Relaxed structures from a DFT study of interstitial H near the interface of Si3N4 on Si(001)

They can include metastable forms and reference structures, such as a clean host or a free molecule. Learned potentials proposed many of the starting structures, and made any amorphous part.

A periodic cell (H19N72Si163, charge +1), relaxed in HSE06:
254
Lattice="11.5491 0 0 0 11.5491 0 0.5542 0.4135 28.1478" pbc="T T T"
N 6.869 3.529 0.031
Si 6.56 8.95 0.05
N 11.41 5.009 0.106
N 6.543 10.637 0.113
H 0.105 5.977 0.275
N 4.051 3.933 0.466
N 4.155 0.225 0.57
Si 9.71 0.45 0.806
Si 9.934 4.551 0.999
Si 9.719 8.472 0.966
Si 2.493 3.461 1.153
Si 5.651 3.799 1.223
Si 2.547 11.519 1.238
Si 2.82 7.726 1.348
Si 5.641 11.415 1.414
Si 5.212 7.83 1.562
Si 9.966 2.36 2.225
Si 2.133 5.661 2.35
Si 9.775 6.394 2.377
Si 5.893 5.806 2.518
Si 9.634 10.203 2.485
Si 5.993 1.915 2.583
Si 2.171 9.642 2.585
Si 2.27 1.802 2.708
Si 5.72 9.681 2.933
Si 8.036 2.159 3.732
Si 0.19 6.054 3.704
Si 0.203 2.147 3.793
Si 7.88 6.051 3.778
Si 0.104 9.885 3.77
Si 3.971 5.771 3.892
Si 7.829 9.851 3.957
Si 4.147 1.929 4.062
Si 3.845 9.738 4.227
Si 0.183 4.109 5.114
Si 7.932 4.079 5.122
Si 0.171 7.927 5.143
Si 0.166 0.224 5.198
Si 7.897 0.27 5.232
Si 7.856 7.888 5.245
Si 4.049 3.927 5.306
Si 3.953 7.7 5.319
Si 4.009 0.124 5.502
Si 9.83 4.059 6.522
Si 9.812 0.18 6.606
Si 2.064 4.032 6.566
Si 6.023 4.032 6.564
Si 2.024 7.848 6.614
Si 5.933 7.84 6.601
Si 9.813 7.859 6.555
Si 2.014 0.203 6.692
Si 6.017 0.187 6.691
Si 9.813 2.151 7.92
Si 9.814 5.95 7.939
Si 5.98 2.149 7.984
Si 2.039 2.155 7.989
Si 2.055 5.933 7.961
Si 5.97 5.933 7.961
Si 2.069 9.768 7.976
Si 5.974 9.756 7.977
Si 9.808 9.768 7.954
Si 4.009 2.156 9.296
Si 7.912 2.152 9.32
Si 7.888 5.95 9.315
Si 11.712 5.934 9.339
Si 4.01 5.958 9.286
Si 7.886 9.739 9.343
Si 4.021 9.775 9.306
Si 11.687 2.152 9.352
Si 11.718 9.745 9.354
Si 4.018 0.186 10.594
Si 7.893 0.184 10.604
Si 11.716 0.176 10.626
Si 4 4.072 10.681
Si 7.882 4.068 10.717
Si 11.716 4.063 10.744
Si 4.016 7.847 10.699
Si 7.873 7.82 10.742
Si 11.727 7.818 10.749
Si 5.951 0.223 11.921
Si 2.105 0.204 11.955
Si 5.916 4.087 12.043
Si 9.8 11.673 11.968
Si 2.113 4.081 12.095
Si 9.799 4.075 12.093
Si 2.121 7.832 12.121
Si 5.918 7.83 12.102
Si 9.797 7.785 12.11
Si 2.147 2.103 13.349
Si 5.884 2.126 13.31
Si 9.808 2.061 13.266
Si 2.074 9.856 13.328
Si 5.978 9.872 13.278
Si 9.797 9.761 13.355
Si 2.142 5.932 13.599
Si 5.883 5.914 13.56
Si 9.804 5.92 13.595
Si 7.856 2.021 14.527
Si 11.731 2.024 14.591
Si 4.046 10.021 14.57
Si 7.864 9.742 14.679
Si 11.71 9.78 14.713
Si 4.027 2.188 14.785
Si 7.813 5.85 14.921
Si 11.766 5.928 14.985
Si 4.026 5.924 15.111
Si 7.852 11.724 15.924
Si 4.121 8.22 15.972
Si 11.649 11.727 16.017
Si 4.013 0.279 16.126
Si 7.867 3.742 16.076
Si 11.725 3.793 16.093
Si 7.774 7.872 16.148
Si 11.846 7.982 16.246
Si 3.997 3.802 16.56
H 9.625 9.81 17.14
Si 9.691 0.679 17.277
Si 9.803 3.15 17.269
Si 9.748 8.316 17.3
Si 2.361 8.686 17.397
Si 6.029 11.7 17.382
Si 1.993 11.79 17.401
Si 5.907 8.535 17.461
Si 6.169 3.212 17.639
Si 1.815 3.306 17.727
N 6.082 10.135 18.175
N 2.113 10.251 18.263
N 1.628 1.644 18.484
N 6.277 1.55 18.457
N 2.778 7.441 18.554
N 5.659 7.384 18.744
H 6.378 6.67 18.791
N 9.815 3.999 18.863
N 6.657 4.329 18.948
N 1.352 4.522 18.944
H 11.591 7.196 18.897
H 6.829 10.097 18.876
N 4.035 5.106 19.444
Si 4.185 6.841 19.408
Si 9.942 11.152 19.391
Si 1.365 7.341 19.539
N 11.142 9.889 19.453
Si 8.239 4.071 19.644
Si 9.835 8.713 19.607
Si 11.341 4.251 19.741
Si 1.255 10.153 19.791
Si 0.786 1.368 20.043
N 8.764 10.072 20.116
N 10.673 0.872 20.228
Si 6.421 1.686 20.204
Si 5.384 4.309 20.191
H 10.056 1.671 20.307
Si 2.484 4.902 20.257
N 7.853 2.606 20.6
N 1.643 8.737 20.555
N 5.132 2.715 20.713
N 0.491 2.927 20.654
N 1.757 6.337 20.818
N 1.598 11.544 20.81
H 4 10.245 20.875
N 9.304 7.761 20.987
H 6.144 8.677 21.032
N 8.399 5.045 21.079
N 10.961 5.083 21.249
N 4.167 7.169 21.189
N 6.007 0.571 21.51
Si 2.589 7.726 21.529
H 6.504 5.815 21.605
Si 8.361 9.219 21.584
N 5.797 5.096 21.687
Si 9.607 6.154 21.665
N 6.636 9.231 21.73
N 3.099 4.373 21.809
Si 8.309 3.579 21.942
N 3.998 10.405 21.882
Si 11.283 3.531 22.038
Si 4.903 1.798 22.154
Si 4.284 5.702 22.206
Si 2.659 11.477 22.226
Si 5.707 10.576 22.282
N 3.197 1.574 22.381
N 9.789 2.904 22.448
H 11.6 8.7 22.432
Si 2.52 3.108 22.834
H 11.026 11.556 22.798
N 11.312 7.944 23.04
N 2.414 8.08 23.116
N 0.833 3.052 23.215
N 8.979 9.535 23.22
N 9.294 6.402 23.41
N 7.919 3.767 23.718
N 8.224 0.927 23.844
N 5.492 2.075 23.818
Si 9.83 8.091 23.82
N 2.087 10.844 23.795
N 10.881 11.56 23.806
Si 9.161 2.338 23.905
N 4.211 5.953 23.913
Si 1.112 7.428 23.935
H 6.956 3.536 23.989
N 6.048 10.819 23.997
N 1.36 5.787 24.11
H 4.424 7.943 24.222
Si 9.235 11.056 24.178
Si 2.66 9.257 24.311
N 3.089 3.527 24.375
Si 6.587 0.855 24.451
Si 8.423 5.399 24.522
H 0.606 5.285 24.567
N 4.293 8.832 24.69
Si 12.008 2.755 24.843
Si 2.828 5.2 24.751
Si 0.8 11.549 24.77
N 7.035 6.295 24.896
Si 5.466 5.676 25.03
N 10.293 2.518 25.081
Si 4.465 2.796 25.079
N 1.397 8.445 25.316
Si 5.556 9.765 25.29
N 1.306 1.489 25.528
N 10.094 8.4 25.541
N 5.249 4.15 25.776
N 8.799 10.828 25.844
N 11.954 4.085 25.913
N 9.122 4.883 26.01
N 11.881 10.725 26.138
N 6.585 1.006 26.182
N 3.937 1.722 26.307
Si 10.319 3.722 26.267
N 6.98 8.835 26.276
Si 11.659 9.049 26.256
Si 8.813 9.219 26.353
N 2.825 5.326 26.49
Si 6.765 7.08 26.465
N 4.753 10.576 26.521
N 5.188 6.523 26.576
Si 2.316 1.71 26.944
Si 5.047 0.625 27.007
H 4.047 10.036 27
Si 8.005 11.929 27.037
Si 4.447 5.055 27.08
Si 1.43 4.565 27.175
H 10.233 3.238 27.641
Si 8.593 5.082 27.702
N 7.802 6.582 27.687
Si 11.994 11.08 27.822
N 9.043 1.316 27.894
N 2.078 3.174 27.938
N 11.596 9.257 28.014
N 2.038 11.879 27.99
H 7.767 2.977 28.135
H 8.381 7.317 28.081
H 2.998 8.325 28.065
N 8.839 8.999 28.058

A periodic cell (H19N72Si163, net moment 1 μB), relaxed in HSE06:
254
Lattice="11.5491 0 0 0 11.5491 0 0.5542 0.4135 28.1478" pbc="T T T"
N 6.876 3.534 0.037
Si 6.555 8.938 0.024
N 11.419 5.001 0.108
N 6.548 10.627 0.125
H 0.102 5.974 0.26
N 4.044 3.962 0.477
N 4.15 0.214 0.577
Si 9.704 0.447 0.8
Si 9.935 4.546 0.985
Si 9.714 8.469 0.96
Si 2.498 3.461 1.143
Si 5.645 3.805 1.21
Si 2.543 11.515 1.241
Si 2.823 7.718 1.349
Si 5.639 11.405 1.413
Si 5.216 7.828 1.554
Si 9.964 2.359 2.22
Si 2.13 5.655 2.35
Si 9.777 6.387 2.372
Si 5.893 5.805 2.513
Si 9.632 10.199 2.483
Si 5.989 1.915 2.57
Si 2.17 9.635 2.586
Si 2.27 1.805 2.704
Si 5.716 9.673 2.933
Si 8.032 2.156 3.724
Si 0.189 6.053 3.703
Si 0.202 2.145 3.788
Si 7.881 6.048 3.773
Si 0.101 9.879 3.769
Si 3.971 5.768 3.889
Si 7.826 9.845 3.955
Si 4.148 1.928 4.056
Si 3.843 9.734 4.228
Si 0.181 4.106 5.111
Si 7.931 4.075 5.116
Si 0.169 7.923 5.144
Si 0.166 0.221 5.195
Si 7.895 0.267 5.227
Si 7.856 7.883 5.243
Si 4.048 3.925 5.303
Si 3.952 7.695 5.319
Si 4.007 0.122 5.498
Si 9.828 4.055 6.518
Si 9.81 0.177 6.603
Si 2.063 4.029 6.563
Si 6.022 4.029 6.561
Si 2.024 7.844 6.614
Si 5.933 7.835 6.6
Si 9.812 7.856 6.556
Si 2.013 0.201 6.69
Si 6.015 0.184 6.687
Si 9.812 2.148 7.918
Si 9.813 5.946 7.938
Si 5.979 2.146 7.982
Si 2.038 2.152 7.987
Si 2.054 5.929 7.96
Si 5.969 5.929 7.96
Si 2.068 9.765 7.975
Si 5.973 9.752 7.975
Si 9.807 9.766 7.953
Si 7.91 2.149 9.319
Si 4.009 2.153 9.294
Si 7.888 5.946 9.314
Si 11.712 5.93 9.339
Si 4.009 5.955 9.285
Si 7.885 9.736 9.342
Si 4.02 9.771 9.306
Si 11.686 2.149 9.351
Si 11.717 9.742 9.353
Si 4.018 0.183 10.594
Si 7.892 0.181 10.603
Si 11.716 0.173 10.626
Si 4 4.069 10.681
Si 7.882 4.064 10.717
Si 11.716 4.059 10.744
Si 4.016 7.844 10.699
Si 7.872 7.816 10.742
Si 11.727 7.815 10.748
Si 5.95 0.22 11.921
Si 2.104 0.202 11.955
Si 5.915 4.083 12.044
Si 9.799 11.67 11.966
Si 2.113 4.078 12.096
Si 9.798 4.071 12.093
Si 2.121 7.828 12.122
Si 5.918 7.826 12.103
Si 9.796 7.782 12.11
Si 5.883 2.123 13.312
Si 9.809 2.057 13.266
Si 2.075 9.854 13.329
Si 5.977 9.869 13.278
Si 2.148 2.099 13.35
Si 9.796 9.758 13.355
Si 2.142 5.928 13.601
Si 5.882 5.91 13.562
Si 9.803 5.916 13.596
Si 7.856 2.017 14.526
Si 11.73 2.022 14.592
Si 4.047 10.019 14.573
Si 7.863 9.738 14.68
Si 11.709 9.777 14.712
Si 4.027 2.186 14.789
Si 7.812 5.844 14.923
Si 11.765 5.924 14.987
Si 4.027 5.918 15.116
Si 7.852 11.721 15.925
Si 4.12 8.216 15.972
Si 11.648 11.725 16.017
Si 4.017 0.277 16.13
Si 7.869 3.735 16.075
Si 11.724 3.788 16.096
Si 7.775 7.868 16.149
Si 11.844 7.98 16.245
Si 3.998 3.796 16.57
H 9.624 9.807 17.122
Si 9.692 0.678 17.277
Si 9.802 3.148 17.276
Si 9.748 8.316 17.302
Si 2.36 8.681 17.397
Si 6.034 11.699 17.392
Si 1.994 11.786 17.401
Si 5.906 8.528 17.463
Si 6.176 3.204 17.643
Si 1.813 3.302 17.734
N 6.084 10.129 18.174
N 2.114 10.246 18.257
N 6.287 1.547 18.463
N 1.629 1.638 18.482
N 2.772 7.433 18.546
N 5.65 7.374 18.734
H 6.375 6.667 18.798
N 9.812 3.992 18.864
N 6.655 4.327 18.936
N 1.345 4.515 18.943
H 11.591 7.196 18.891
H 6.819 10.09 18.888
N 4.021 5.094 19.424
Si 4.178 6.829 19.408
N 11.145 9.888 19.436
Si 9.943 11.15 19.391
Si 1.362 7.336 19.539
Si 9.837 8.716 19.609
Si 8.234 4.072 19.657
Si 11.338 4.241 19.75
Si 1.257 10.148 19.791
Si 0.789 1.362 20.048
N 8.766 10.075 20.111
N 10.677 0.865 20.223
Si 6.425 1.694 20.221
Si 5.373 4.3 20.177
Si 2.48 4.895 20.262
H 10.058 1.653 20.371
N 1.646 8.732 20.549
N 7.837 2.632 20.616
N 5.118 2.708 20.709
N 0.496 2.919 20.655
N 1.752 6.332 20.814
N 1.602 11.535 20.807
H 4.011 10.254 20.882
N 9.315 7.769 20.983
H 6.145 8.671 21.043
N 8.408 5.065 21.068
N 4.162 7.164 21.179
N 10.962 5.068 21.254
N 6.006 0.569 21.511
Si 2.588 7.719 21.53
N 5.792 5.115 21.636
H 6.519 5.813 21.567
Si 8.368 9.225 21.591
Si 9.619 6.16 21.669
N 6.643 9.235 21.727
N 3.103 4.371 21.806
N 4.003 10.407 21.89
Si 11.262 3.502 22.042
Si 8.31 3.613 21.974
Si 4.892 1.792 22.161
Si 4.295 5.699 22.216
Si 2.662 11.477 22.232
Si 5.715 10.576 22.296
N 3.178 1.578 22.363
N 9.781 2.83 22.41
H 11.638 8.766 22.486
Si 2.516 3.113 22.839
H 11.024 11.572 22.807
N 11.334 7.977 23.042
N 2.426 8.075 23.115
N 0.829 3.048 23.213
N 8.987 9.55 23.218
N 9.334 6.427 23.404
N 7.978 3.847 23.7
N 5.443 2.019 23.824
Si 9.845 8.104 23.815
N 2.098 10.839 23.801
N 10.89 11.542 23.815
N 8.22 0.95 23.868
Si 9.109 2.406 23.914
H 6.448 4.299 23.877
N 4.247 5.934 23.921
Si 1.122 7.423 23.937
N 6.062 10.807 24.008
N 1.385 5.785 24.104
Si 9.233 11.082 24.183
H 4.416 7.873 24.335
Si 2.677 9.248 24.313
N 3.086 3.521 24.382
Si 6.583 0.863 24.455
Si 8.462 5.382 24.5
H 0.636 5.271 24.557
N 4.303 8.817 24.699
Si 11.998 2.75 24.838
Si 2.865 5.209 24.753
Si 0.802 11.542 24.773
Si 5.603 5.48 24.928
N 7.107 6.315 24.907
N 10.283 2.531 25.072
Si 4.452 2.76 25.087
N 1.409 8.44 25.32
Si 5.568 9.748 25.296
N 1.289 1.484 25.535
N 10.103 8.405 25.54
N 5.223 4.069 25.851
N 11.963 4.081 25.907
N 8.803 10.831 25.851
N 9.152 4.898 26.023
N 11.89 10.716 26.144
N 6.572 0.99 26.194
N 3.909 1.672 26.304
Si 10.329 3.724 26.268
N 6.986 8.83 26.287
Si 11.666 9.041 26.253
Si 8.818 9.218 26.348
Si 6.767 7.053 26.439
N 2.823 5.342 26.491
N 5.222 6.466 26.517
N 4.77 10.547 26.543
Si 2.304 1.7 26.946
Si 5.036 0.604 27.008
H 4.035 10.012 26.983
Si 7.997 11.925 27.038
Si 4.454 5.064 27.061
Si 1.439 4.565 27.162
H 10.266 3.236 27.645
Si 8.592 5.092 27.692
N 7.789 6.584 27.705
Si 11.989 11.071 27.825
N 9.03 1.316 27.902
N 2.083 3.172 27.935
N 11.598 9.25 28.018
N 2.024 11.877 28.007
H 7.767 2.98 28.131
H 8.386 7.316 28.072
H 2.994 8.316 28.068
N 8.842 8.998 28.056

A periodic cell (H19N72Si163, charge -1), relaxed in HSE06:
254
Lattice="11.5491 0 0 0 11.5491 0 0.5542 0.4135 28.1478" pbc="T T T"
N 6.896 3.522 0.038
Si 6.561 8.909 0.006
N 11.44 5.001 0.116
N 6.562 10.601 0.133
H 0.104 5.979 0.257
N 4.05 3.883 0.447
N 4.163 0.184 0.592
Si 9.719 0.436 0.812
Si 9.956 4.528 0.982
Si 9.72 8.465 0.955
Si 2.52 3.434 1.122
Si 5.637 3.78 1.182
Si 2.821 7.709 1.326
Si 2.555 11.499 1.25
Si 5.652 11.37 1.423
Si 5.205 7.79 1.492
Si 9.977 2.351 2.225
Si 2.14 5.641 2.329
Si 9.781 6.376 2.364
Si 5.888 5.788 2.477
Si 9.635 10.187 2.49
Si 5.996 1.899 2.558
Si 2.171 9.614 2.587
Si 2.275 1.798 2.702
Si 5.716 9.618 2.919
Si 8.034 2.15 3.719
Si 0.198 6.046 3.689
Si 0.21 2.135 3.792
Si 7.872 6.043 3.752
Si 0.106 9.872 3.771
Si 3.977 5.764 3.872
Si 7.818 9.835 3.95
Si 4.156 1.921 4.048
Si 3.85 9.725 4.221
Si 0.184 4.104 5.104
Si 7.928 4.074 5.105
Si 0.172 7.912 5.138
Si 0.167 0.213 5.196
Si 7.894 0.26 5.22
Si 7.856 7.873 5.234
Si 4.049 3.922 5.291
Si 3.952 7.686 5.311
Si 4.009 0.115 5.49
Si 9.826 4.055 6.509
Si 9.811 7.85 6.548
Si 9.807 0.174 6.599
Si 2.065 4.027 6.556
Si 6.02 4.028 6.553
Si 2.025 7.839 6.609
Si 5.931 7.832 6.593
Si 2.016 0.197 6.686
Si 6.014 0.181 6.683
Si 9.807 2.148 7.911
Si 9.81 5.943 7.934
Si 9.803 9.761 7.947
Si 5.975 2.146 7.975
Si 2.036 2.151 7.982
Si 2.051 5.927 7.957
Si 5.965 5.927 7.955
Si 5.97 9.75 7.969
Si 2.067 9.761 7.971
Si 4.005 2.155 9.291
Si 7.905 2.152 9.313
Si 11.681 2.152 9.344
Si 7.883 5.947 9.31
Si 11.708 5.93 9.336
Si 4.005 5.956 9.283
Si 7.881 9.737 9.337
Si 11.714 9.743 9.348
Si 4.018 9.772 9.303
Si 4.011 0.186 10.591
Si 7.884 0.185 10.597
Si 11.709 0.176 10.62
Si 3.993 4.071 10.679
Si 7.874 4.067 10.714
Si 11.709 4.061 10.742
Si 4.009 7.846 10.698
Si 7.866 7.818 10.739
Si 11.72 7.817 10.747
Si 5.944 0.227 11.919
Si 2.096 0.209 11.952
Si 5.908 4.089 12.042
Si 9.79 11.676 11.961
Si 2.104 4.082 12.096
Si 9.79 4.076 12.091
Si 2.113 7.834 12.122
Si 5.912 7.83 12.101
Si 9.788 7.787 12.109
Si 5.875 2.131 13.312
Si 9.798 2.062 13.264
Si 2.063 9.863 13.327
Si 5.969 9.875 13.275
Si 2.139 2.106 13.353
Si 9.782 9.767 13.352
Si 2.131 5.934 13.602
Si 5.873 5.916 13.562
Si 9.792 5.922 13.595
Si 7.847 2.028 14.527
Si 11.717 2.033 14.592
Si 4.038 10.031 14.567
Si 7.851 9.749 14.682
Si 11.694 9.792 14.709
Si 4.019 2.201 14.791
Si 7.801 5.849 14.926
Si 11.751 5.934 14.988
Si 4.017 5.927 15.117
Si 7.837 11.734 15.928
Si 4.102 8.23 15.966
Si 11.631 11.738 16.02
Si 4.01 0.288 16.126
Si 7.86 3.741 16.083
Si 11.708 3.798 16.098
Si 7.76 7.876 16.147
Si 11.819 7.995 16.241
Si 3.991 3.81 16.58
H 9.593 9.819 17.117
Si 9.674 0.692 17.283
Si 9.791 3.163 17.293
Si 9.726 8.331 17.309
Si 2.336 8.696 17.387
Si 6.021 11.713 17.403
Si 1.986 11.8 17.392
Si 5.888 8.539 17.456
Si 6.17 3.208 17.657
Si 1.8 3.32 17.732
N 6.071 10.137 18.171
N 2.102 10.261 18.248
N 6.265 1.555 18.48
N 1.633 1.651 18.469
N 2.739 7.441 18.524
N 5.62 7.381 18.715
H 6.359 6.696 18.823
N 9.804 4.003 18.878
N 6.657 4.327 18.942
N 1.321 4.532 18.934
H 11.558 7.185 18.861
H 6.793 10.094 18.897
N 3.99 5.102 19.395
Si 4.146 6.843 19.393
N 11.129 9.898 19.409
Si 9.93 11.161 19.394
Si 1.327 7.333 19.513
Si 9.824 8.721 19.623
Si 8.226 4.064 19.687
Si 11.328 4.245 19.77
Si 1.238 10.165 19.78
Si 0.803 1.373 20.041
N 8.767 10.081 20.135
N 10.694 0.876 20.191
Si 6.431 1.711 20.248
Si 5.359 4.337 20.169
Si 2.463 4.905 20.256
H 10.082 1.638 20.456
N 1.583 8.733 20.524
N 7.864 2.612 20.618
N 0.532 2.929 20.653
N 5.154 2.751 20.755
N 1.713 6.338 20.796
N 1.614 11.544 20.799
H 4.028 10.266 20.89
N 9.301 7.759 20.99
N 8.41 5.028 21.111
N 4.101 7.235 21.14
H 6.129 8.678 21.062
N 10.95 5.046 21.292
N 6.015 0.587 21.537
N 5.749 5.279 21.517
H 6.587 5.833 21.547
Si 2.527 7.741 21.511
Si 8.362 9.22 21.612
Si 9.6 6.149 21.714
N 6.638 9.243 21.737
N 3.114 4.414 21.798
N 4.012 10.426 21.896
Si 8.39 3.552 22.004
Si 11.286 3.468 22.053
Si 4.918 1.816 22.203
Si 4.274 5.793 22.189
Si 2.678 11.501 22.235
Si 5.72 10.588 22.32
N 3.199 1.604 22.363
N 9.849 2.685 22.361
H 11.592 8.711 22.476
Si 2.553 3.148 22.842
H 11.038 11.539 22.818
N 11.305 7.925 23.045
N 2.394 8.1 23.095
N 0.872 3.058 23.216
N 8.987 9.538 23.233
N 9.255 6.434 23.44
H 6.022 4.328 23.502
N 8.153 3.796 23.716
Si 9.825 8.081 23.838
N 2.115 10.854 23.799
N 10.907 11.509 23.826
N 8.25 0.937 23.892
N 5.451 2.007 23.874
Si 9.188 2.376 23.914
N 4.241 6.009 23.909
Si 1.116 7.426 23.942
N 6.08 10.803 24.027
N 1.41 5.796 24.111
Si 9.243 11.066 24.201
Si 2.685 9.257 24.301
N 3.128 3.554 24.384
H 4.408 7.846 24.378
Si 6.61 0.862 24.481
Si 8.429 5.319 24.54
Si 5.668 5.211 24.573
H 0.67 5.272 24.569
N 4.307 8.816 24.686
Si 0.508 2.756 24.843
Si 2.901 5.251 24.769
Si 0.821 11.545 24.78
N 7.008 6.182 24.998
N 10.358 2.493 25.077
Si 4.477 2.798 25.136
N 1.407 8.458 25.309
Si 5.583 9.724 25.306
N 1.342 1.482 25.532
N 10.114 8.398 25.549
N 11.997 4.09 25.902
N 5.213 4.175 25.853
N 8.809 10.808 25.864
N 9.183 4.856 26.038
N 6.594 0.987 26.218
N 11.902 10.727 26.154
N 3.944 1.699 26.344
Si 10.37 3.696 26.267
N 6.994 8.788 26.278
Si 11.668 9.051 26.253
Si 8.807 9.188 26.345
N 2.84 5.376 26.499
Si 6.684 6.982 26.514
N 4.782 10.544 26.542
Si 5.057 0.597 27.021
Si 2.328 1.705 26.958
N 5.173 6.684 27.038
H 4.067 9.999 27.002
Si 4.494 5.186 27.088
Si 8.013 11.903 27.053
Si 1.468 4.583 27.159
H 10.341 3.207 27.646
Si 8.621 5.072 27.692
N 7.876 6.577 27.675
Si 12.007 11.07 27.834
N 9.046 1.298 27.914
N 2.079 3.173 27.933
H 8.486 7.312 28.004
N 11.609 9.252 28.022
N 2.04 11.877 28.014
H 7.78 2.968 28.12
H 2.943 8.344 28.069
N 8.855 8.997 28.056
